Relaxed structures: In0.125Ga0.875N/In0.1875Al0.8125N on GaN(0001)

Each layer is strained to the substrate's lattice, and an alloy is one quasirandom cell.

A superlattice of the two layers (Al20Ga21In7N48), relaxed in r2SCAN:
96
Lattice="6.364 0 0 -3.182 5.5114 0 0 0 31.2606" pbc="T T T"
N 0 1.726 0.58
N -1.668 4.645 0.64
N 1.667 4.645 0.64
N 3.182 1.82 0.681
Ga 1.578 0.915 1.334
Ga 4.786 0.915 1.334
Ga 3.182 3.678 1.314
In 0 3.652 1.392
N 1.582 0.922 3.317
N 4.782 0.922 3.317
N 3.182 3.678 3.297
N 0 3.672 3.505
Ga 0 1.818 4.033
Ga 3.182 1.844 3.951
Ga -1.615 4.602 4.005
Ga 1.615 4.602 4.005
N 3.182 1.85 5.916
N 0 1.832 5.997
N -1.608 4.598 5.958
N 1.608 4.598 5.958
Ga 1.615 0.918 6.592
Ga 4.749 0.919 6.592
Ga 0 3.698 6.582
Ga 3.182 3.669 6.617
N 1.696 0.875 8.528
N 4.668 0.875 8.528
N 0 3.789 8.541
N 3.182 3.665 8.588
Ga -1.598 4.608 9.224
Ga 1.598 4.608 9.224
In 0 1.831 9.255
Ga 3.182 1.833 9.264
N -1.685 4.649 11.186
N 1.685 4.649 11.186
N 3.182 1.836 11.265
N 0 1.735 11.359
Ga 1.595 0.905 11.946
Ga 4.769 0.905 11.946
Ga 3.182 3.685 11.914
In 0 3.705 11.982
N 1.59 0.907 13.915
N 4.775 0.907 13.915
N 3.182 3.672 13.929
N 0 3.658 14.092
Ga 0 1.804 14.625
Ga 3.182 1.812 14.565
Ga -1.59 4.606 14.615
Ga 1.59 4.606 14.615
N 3.182 1.682 16.519
N 0 1.823 16.621
N -1.475 4.671 16.553
N 1.475 4.671 16.553
Al 1.602 0.914 17.195
Al 4.762 0.914 17.195
Al 0 3.684 17.17
In 3.182 3.66 17.207
N 1.599 0.924 19.113
N 4.765 0.924 19.113
N 0 3.679 19.086
N 3.182 3.674 19.317
Al 0 1.848 19.697
Al -1.572 4.599 19.736
Al 1.572 4.599 19.736
Al 3.182 1.829 19.768
N 0 1.854 21.603
N -1.577 4.594 21.612
N 1.577 4.594 21.612
N 3.182 1.84 21.658
Al 1.583 0.906 22.183
Al 4.781 0.906 22.183
Al 0 3.694 22.215
Al 3.182 3.706 22.206
N 1.571 0.779 24.029
N 4.793 0.779 24.029
N 0 3.804 24.109
N 3.182 3.824 24.137
In 3.182 1.824 24.805
Al -1.572 4.611 24.762
Al 1.572 4.611 24.762
In 0 1.84 24.876
N -1.46 4.673 26.695
N 1.46 4.673 26.695
N 3.182 1.69 26.93
N 0 1.835 27.028
Al 1.607 0.887 27.495
Al 4.757 0.887 27.495
Al 0 3.715 27.451
In 3.182 3.711 27.452
N 1.6 0.891 29.396
N 4.764 0.891 29.396
N 0 3.689 29.39
N 3.182 3.66 29.574
Al 0 1.813 29.947
Al 3.182 1.805 30.029
Al -1.592 4.598 30.036
Al 1.592 4.598 30.036
